Relaxed structures: P41212 TeO2(101) on P63mc AlN(10-10)

1 cell of TeO2(101) on 3 of AlN(10-10), with [010] along [0001]; the film is strained by +4.1% and +3.7% in the plane and −3.9% along its normal. The learned potential PET-MAD placed the film on the substrate, for up to three pairs of terminations. DFT then relaxed up to 6 Å on each side of the interface, with the rest of the substrate held and the rest of the film rigid, and the same atoms of each slab alone.

The strained slab of P41212 TeO2(101) alone (40 O and 20 Te atoms), relaxed in r2SCAN+rVV10:
60
Lattice="0 4.9718 0 -9.3047 0 0 0 0 32" pbc="T T F"
O -7.486 2.052 6.975
Te -0.293 2.855 6.968
O -2.03 3.67 6.961
O -4.689 3.126 7.491
Te -3.693 4.719 7.638
O -0.936 1.517 8.226
O -8.823 4.076 8.165
O -5.412 0.677 8.466
Te -6.394 2.29 8.464
O -3.053 4.592 9.414
Te -0.168 0.425 9.634
O -7.728 1.05 9.633
O -0.563 2.14 10.823
Te -3.337 2.929 10.757
O -5.124 3.432 11.031
O -7.819 3.89 11.451
Te -6.347 0.096 11.702
O -2.378 3.993 11.985
O -3.766 1.456 12.214
Te -9.136 2.595 12.512
O -7.693 1.406 12.739
O -1.05 0.977 13.308
O -5.754 4.655 13.444
Te -2.852 0.403 13.485
O -3.137 2.117 14.711
Te -6 2.917 14.654
O -7.814 3.384 14.912
O -1.14 3.878 15.367
Te -8.984 0.118 15.607
O -5.012 3.993 15.872
O -6.401 1.456 16.102
Te -2.466 2.595 16.4
O -1.022 1.406 16.626
O -3.684 0.977 17.196
O -8.389 4.655 17.331
Te -5.486 0.403 17.373
Te -8.634 2.917 18.542
O -5.771 2.117 18.599
O -1.143 3.384 18.8
O -3.774 3.878 19.255
Te -2.314 0.118 19.494
O -7.646 3.993 19.76
O -9.035 1.456 19.989
Te -5.1 2.595 20.288
O -3.624 1.403 20.528
O -6.294 0.928 21.026
O -1.597 4.664 21.202
Te -8.089 0.434 21.272
Te -1.97 2.921 22.366
O -3.727 3.529 22.367
O -8.404 2.123 22.571
O -6.054 3.218 23.488
Te -5.03 4.82 23.534
O -2.636 1.578 23.824
O -1.182 4.005 23.779
Te -7.741 2.285 24.348
O -6.734 0.697 24.508
Te -1.835 0.379 25.047
O -0.103 1.213 25.04
O -3.943 4.524 25.026
